Relaxed crystal structures

Sr2AsBr (R-3m), relaxed in r2SCAN+rVV10:
{"group": "R-3m", "cell": {"a": 4.53, "c": 21.968}, "sites": [["Sr", "6c", 0, 0, 0.2617], ["As", "3a", 0, 0, 0], ["Br", "3b", 0, 0, 0.5]]}

Cs2AuBr (R-3m), relaxed in r2SCAN+rVV10:
{"group": "R-3m", "cell": {"a": 5.06, "c": 25.103}, "sites": [["Cs", "6c", 0, 0, 0.2502], ["Au", "3a", 0, 0, 0], ["Br", "3b", 0, 0, 0.5]]}

Cs2AuBr (P4/mmm), relaxed in r2SCAN+rVV10:
{"group": "P4/mmm", "cell": {"a": 4.22, "c": 8.521}, "sites": [["Cs", "2h", 0.5, 0.5, 0.2508], ["Au", "1a", 0, 0, 0], ["Br", "1b", 0, 0, 0.5]]}

Cs2AuBr (Fm-3m), relaxed in r2SCAN+rVV10:
{"group": "Fm-3m", "cell": {"a": 8.474}, "sites": [["Cs", "8c", 0.25, 0.25, 0.25], ["Au", "4a", 0, 0, 0], ["Br", "4b", 0.5, 0.5, 0.5]]}

Tl2BrCl (Pmn21), relaxed in r2SCAN+rVV10:
{"group": "Pmn2_1", "cell": {"a": 4.826, "b": 8.163, "c": 6.321}, "sites": [["Tl", "2a", 0, 0.8202, 0.7], ["Tl", "2a", 0, 0.2991, 0.8068], ["Cl", "2a", 0, 0.9318, 0.1488], ["Br", "2a", 0, 0.4339, 0.3491]]}

Tl2BrCl (P21/m), relaxed in r2SCAN+rVV10:
{"group": "P2_1/m", "cell": {"a": 6.447, "b": 6.323, "c": 6.488, "beta": 100.1}, "sites": [["Tl", "2e", 0.0087, 0.25, 0.25], ["Tl", "2e", 0.4399, 0.25, 0.7052], ["Br", "2e", 0.5026, 0.25, 0.1925], ["Cl", "2e", 0.9252, 0.25, 0.7734]]}

Tl2BrCl (Fd-3m), relaxed in r2SCAN+rVV10:
{"group": "Fd-3m", "origin": 2, "cell": {"a": 12.961}, "sites": [["Tl", "32e", 0.2457, 0.2457, 0.2457], ["Cl", "16c", 0, 0, 0], ["Br", "16d", 0.5, 0.5, 0.5]]}
